Monoclinic Cs2HOCl from first principles

Cs2HOCl was built from Rb2HOCl (P21/m; itself a constructed crystal) by replacing Rb by Cs.

r2SCAN: meta-GGA DFT (our DFT code), gave the structure
HSE06: hybrid DFT (VASP), at the r2SCAN geometry
PBEsol: plane-wave DFT (our DFT code), relaxed for itself
MACE-MPA-0: machine-learned potential, relaxed for itself

Computing times, on virtual CPUs of a shared AMD EPYC server
Method | k-points | One run
r2SCAN (our DFT code) | 4×6×3 | 60 s on 1 CPU
PBEsol (our DFT code) | 4×6×3 | 25 s on 1 CPU
r2SCAN+D3(BJ)-ATM (our DFT code) | 4×6×3 | 33 s on 1 CPU
mTASK (VASP) | 4×6×3 | not given
B1WC (VASP) | 2×3×2 | not given
HSE06 (VASP) | 2×3×2 | not given
HSE06+BSE (VASP) | 4×5×3 | not given
MACE-MPA-0 | n/a | under 1 s on 1 CPU
One run is the wall time to compute the 10-atom cell from scratch, at fixed geometry with those k-points, plus any analysis of its bands, orbitals and charges, which differs between methods. The time of a method with +BSE in its name includes its semilocal bands and screening, but not the run whose gap it borrows.

The crystal is monoclinic (P21/m). Its primitive cell in POSCAR format:
Cs2HOCl
1.0
6.9492 0 -0.0178
0 4.7147 0
-2.8172 0 8.7146
H O Cl Cs
2 2 2 4
Direct
0.6562 0.75 0.7884
0.3438 0.25 0.2116
0.8021 0.75 0.8273
0.1979 0.25 0.1727
0.6768 0.75 0.3037
0.3232 0.25 0.6963
0.2128 0.75 0.3933
0.7872 0.25 0.6067
0.2292 0.75 0.9577
0.7708 0.25 0.0423

Property | r2SCAN | HSE06 | PBEsol | MACE-MPA-0
Band gap (eV) | 4.20 | 5.11 | 3.61 | n/a
Formation energy (eV/atom) | −1.740 | n/a | −1.617 | −1.683
Volume per atom (Å³) | 28.53 | n/a | 27.37 | 29.88
Mean static permittivity | 7.1 | n/a | 8.2 | n/a
Bulk modulus (GPa) | n/a | n/a | n/a | 12
Harmonic-mean electron mass (m_e) | 0.410 | n/a | 0.388 | n/a
Mean electronic permittivity | 2.48 | n/a | 2.69 | n/a
Highest TO phonon at Γ (cm⁻¹) | 3764 | n/a | 3648 | 3668

In r2SCAN the gap is indirect; the valence edge is mainly O p. mTASK in the program VASP disagrees on the harmonic-mean electron mass, giving 0.694 m_e. Excitons were added by the Bethe-Salpeter equation (HSE06+BSE, in VASP), on PBEsol bands moved rigidly to the gap of HSE06. In tests, such excitons' binding energies lay up to 35% above those of published calculations. The ions are held still. In a polar crystal their screening weakens the real binding, at times severalfold if it is well under 1 eV. The equation's k-mesh and limited bands can put its refractive index 5% off, or 10% near the absorption edge. HSE06's gap is often 1 to 3 eV too narrow in a wide-gap crystal, and about 1 eV in a thin film, which puts the excitons too low by as much, and an index up to 15% too high. In HSE06+BSE, the lowest direct exciton's binding energy is 1.19 eV, the lowest bright exciton's energy is 4.11 eV and the mean refractive index at 589 nm is 1.73. The binding energy counts from the smallest direct gap, and that exciton is dark or weak.

At 0 K, r2SCAN finds no imaginary vibration at the zone centre, though PBEsol finds almost no stiffness against one strain.